Relaxed crystal structures

Ag3RhCl6 (P-31c), relaxed in r2SCAN:
{"group": "P-31c", "cell": {"a": 6.804, "c": 11.169}, "sites": [["Ag", "2a", 0, 0, 0.25], ["Ag", "4f", "1/3", "2/3", 0.6137], ["Rh", "2c", "1/3", "2/3", 0.25], ["Cl", "12i", 0.0603, 0.3782, 0.1273]]}

K3RhCl6 (P21/c), relaxed in r2SCAN:
{"group": "P2_1/n", "cell": {"a": 7.162, "b": 7.498, "c": 10.325, "beta": 89.05}, "sites": [["Rh", "2a", 0, 0, 0], ["K", "2d", 0, 0, 0.5], ["K", "4e", 0.524, 0.9233, 0.2555], ["Cl", "4e", 0.0994, 0.0235, 0.2158], ["Cl", "4e", 0.729, 0.1665, 0.0513], ["Cl", "4e", 0.1586, 0.2679, 0.948]]}

K3RhBr6 (P21/c), relaxed in r2SCAN:
{"group": "P2_1/n", "cell": {"a": 7.507, "b": 7.931, "c": 10.881, "beta": 89.07}, "sites": [["Rh", "2a", 0, 0, 0], ["K", "2d", 0, 0, 0.5], ["K", "4e", 0.5281, 0.9157, 0.2567], ["Br", "4e", 0.1054, 0.023, 0.2166], ["Br", "4e", 0.7237, 0.1636, 0.0542], ["Br", "4e", 0.1559, 0.2715, 0.9471]]}

Ag3RhBr6 (P21/c), relaxed in r2SCAN:
{"group": "P2_1/n", "cell": {"a": 6.842, "b": 7.043, "c": 10.248, "beta": 90.46}, "sites": [["Rh", "2a", 0, 0, 0], ["Ag", "2d", 0, 0, 0.5], ["Ag", "4e", 0.5285, 0.9201, 0.2402], ["Br", "4e", 0.1332, 0.0597, 0.2256], ["Br", "4e", 0.6979, 0.174, 0.0644], ["Br", "4e", 0.1588, 0.3022, 0.9253]]}

Ag3RhCl6 (P21/c), relaxed in r2SCAN:
{"group": "P2_1/n", "cell": {"a": 6.541, "b": 6.72, "c": 9.687, "beta": 90.47}, "sites": [["Rh", "2a", 0, 0, 0], ["Ag", "2d", 0, 0, 0.5], ["Ag", "4e", 0.5259, 0.9243, 0.2424], ["Cl", "4e", 0.1299, 0.0576, 0.2249], ["Cl", "4e", 0.7022, 0.1731, 0.0625], ["Cl", "4e", 0.158, 0.2978, 0.9267]]}

Cu3RhCl6 (R-3), relaxed in r2SCAN:
{"group": "R-3", "cell": {"a": 6.253, "c": 19.09}, "sites": [["Rh", "3a", 0, 0, 0], ["Cu", "9d", 0.5, 0, 0.5], ["Cl", "18f", 0.3007, 0.9809, 0.0707]]}

Au3RhCl6 (R-3), relaxed in r2SCAN:
{"group": "R-3", "cell": {"a": 6.284, "c": 20.726}, "sites": [["Au", "9d", 0.5, 0, 0.5], ["Rh", "3a", 0, 0, 0], ["Cl", "18f", 0.0123, 0.3159, 0.9364]]}

Ag3RhCl6 (R-3), relaxed in r2SCAN:
{"group": "R-3", "cell": {"a": 10.869, "c": 13.47}, "sites": [["Rh", "3a", 0, 0, 0], ["Rh", "3b", 0, 0, 0.5], ["Ag", "18f", 0.0521, 0.2649, 0.2076], ["Cl", "18f", 0.0212, 0.1899, 0.4024], ["Cl", "18f", 0.191, 0.1506, 0.1036]]}

Cu3RhCl6 (R3), relaxed in PBEsol:
{"group": "R3", "cell": {"a": 6.243, "c": 18.801}, "sites": [["Cu", "9b", 0.0507, 0.5235, 0], ["Rh", "3a", 0, 0, 0.503], ["Cl", "9b", 0.0117, 0.3718, 0.2399], ["Cl", "9b", 0.0413, 0.6915, 0.0975]]}

Ag3RhCl6 (R3), relaxed in r2SCAN:
{"group": "R3", "cell": {"a": 10.606, "c": 7.22}, "sites": [["Rh", "3a", 0, 0, 0], ["Ag", "9b", 0.0797, 0.1843, 0.4977], ["Cl", "9b", 0.171, 0.1905, 0.1847], ["Cl", "9b", 0.8335, 0.809, 0.8086]]}
